Computed properties of VZrN2Cl (F222)

The formula and the starting structure were drawn at random, so another structure may well be more stable.

How was it computed?
We optimised the atoms and lattice with plane-wave PBEsol in our DFT code, keeping the symmetry. We then ran PBEsol+U (VASP; U = 3.25 eV on V d) on the result.

Computing times, on virtual CPUs of a shared Intel Xeon (Granite Rapids) server
Method | k-points | One run
PBEsol (our DFT code) | 6×6×6 | 2.5 min on 2 CPUs
r2SCAN (our DFT code) | 6×6×6 | 2 min on 4 CPUs
HSE06 (our DFT code) | 4×3×4 | 3.6 min on 6 CPUs
SevenNet-l3i5 | n/a | under 1 s on 1 CPU
One run is the wall time to compute the 10-atom cell from scratch, at fixed geometry with those k-points, plus any analysis of its bands, orbitals and charges, which differs between methods.

To within 0.02 Å, the relaxed crystal has the higher symmetry I-4m2. A machine-learned potential finds that this structure, once disturbed, distorts and gains at least 34 meV per atom. In a test of crystals so near a higher symmetry, about one in twenty had stopped over 1 meV per atom short of its minimum. The density of states is a broadened average over interpolated bands, and can be 20% or more from the value at the Fermi level itself. The orbitals' densities at the program's own Fermi level add up to more than the PBEsol density of states. Two such values in three are over 10% too low, and some by half. Bulk VZrN2Cl was computed with one antiparallel order, which can lower its symmetry. At its relaxed geometry under PBEsol, the parallel order ends about 35 meV per magnetic atom higher, and no other order was tried.

Where are the atoms?
The crystal is orthorhombic (F222). Its 10-atom cell in JSON:
{"lattice_angstrom": [[3.6072, -3.6072, 0.0], [3.6112, 3.6112, 0.0], [1.8036, -1.8036, 5.777]], "species": ["N", "N", "N", "N", "Cl", "Cl", "V", "V", "Zr", "Zr"], "fractional": [[0.3389, 0.0, 0.3222], [0.6611, 0.0, 0.6778], [0.8389, 0.5, 0.3222], [0.1611, 0.5, 0.6778], [0.0, 0.0, 0.0], [0.5, 0.5, 0.0], [0.5, 0.0, 0.0], [0.0, 0.5, 0.0], [0.0, 0.25, 0.5], [0.5, 0.75, 0.5]]}

What does the calculation predict?
Property | Method and value
Formation energy (eV/atom) | PBEsol gives −0.941
Volume per atom (Å³) | PBEsol gives 15.05
Density of states within 0.4 eV of E_F (states/eV per atom) | PBEsol gives 0.48, PBEsol+U gives 0.16

It has no band gap in PBEsol, and the states at the Fermi level are mainly V d.

What is known of its stability?
At 0 K, the machine-learned potential SevenNet-l3i5 finds it unstable, with imaginary vibration at the zone centre (down to 326i cm⁻¹).